Relaxed crystal structures

CdIn2O4 (Imma), relaxed in r2SCAN:
{"group": "Imma", "cell": {"a": 6.378, "b": 6.564, "c": 9.226}, "sites": [["Cd", "4c", 0.25, 0.25, 0.25], ["In", "4e", 0, 0.25, 0.6345], ["In", "4a", 0, 0, 0], ["O", "8h", 0, 0.0042, 0.2333], ["O", "8i", 0.2323, 0.25, -0.0018]]}

CdIn2O4 (P4122), no spin, relaxed in r2SCAN:
{"group": "P4_122", "cell": {"a": 6.501, "c": 9.136}, "sites": [["Cd", "4a", 0, 0.2413, 0], ["In", "4b", 0.5, 0.2438, 0], ["In", "4c", 0.2574, 0.2574, 0.375], ["O", "8d", -0.0105, 0.7362, 0.2476], ["O", "8d", 0.5156, 0.2631, 0.2381]]}

MgIn2S4 (Fd-3m), no spin, relaxed in r2SCAN:
{"group": "Fd-3m", "origin": 2, "cell": {"a": 10.802}, "sites": [["Mg", "8a", 0.125, 0.125, 0.125], ["In", "16d", 0.5, 0.5, 0.5], ["S", "32e", 0.2571, 0.2571, 0.2571]]}

CdScInS4 (Imma), relaxed in r2SCAN:
{"group": "Imma", "cell": {"a": 7.615, "b": 7.685, "c": 10.94}, "sites": [["Sc", "4c", 0.25, 0.25, 0.25], ["Cd", "4e", 0, 0.25, 0.6274], ["In", "4a", 0, 0, 0], ["S", "8h", 0, 0.0217, 0.2425], ["S", "8i", 0.2327, 0.25, 0.0118]]}

ZnScInS4 (Imma), relaxed in r2SCAN:
{"group": "Imma", "cell": {"a": 7.421, "b": 7.497, "c": 10.633}, "sites": [["Sc", "4c", 0.25, 0.25, 0.25], ["Zn", "4e", 0, 0.25, 0.6274], ["In", "4a", 0, 0, 0], ["S", "8h", 0, 0.0109, 0.2492], ["S", "8i", 0.2438, 0.25, 0.0062]]}

LuMgScSe4 (Imma), relaxed in r2SCAN:
{"group": "Imma", "cell": {"a": 7.969, "b": 8.033, "c": 11.318}, "sites": [["Sc", "4c", 0.25, 0.25, 0.25], ["Mg", "4e", 0, 0.25, 0.6257], ["Lu", "4a", 0, 0, 0], ["Se", "8h", 0, 0.0176, 0.2467], ["Se", "8i", 0.2417, 0.25, 0.0099]]}

YMgScSe4 (Imma), relaxed in r2SCAN:
{"group": "Imma", "cell": {"a": 8.009, "b": 8.117, "c": 11.414}, "sites": [["Sc", "4c", 0.25, 0.25, 0.25], ["Mg", "4e", 0, 0.25, 0.6261], ["Y", "4a", 0, 0, 0], ["Se", "8h", 0, 0.0193, 0.2495], ["Se", "8i", 0.2462, 0.25, 0.0119]]}
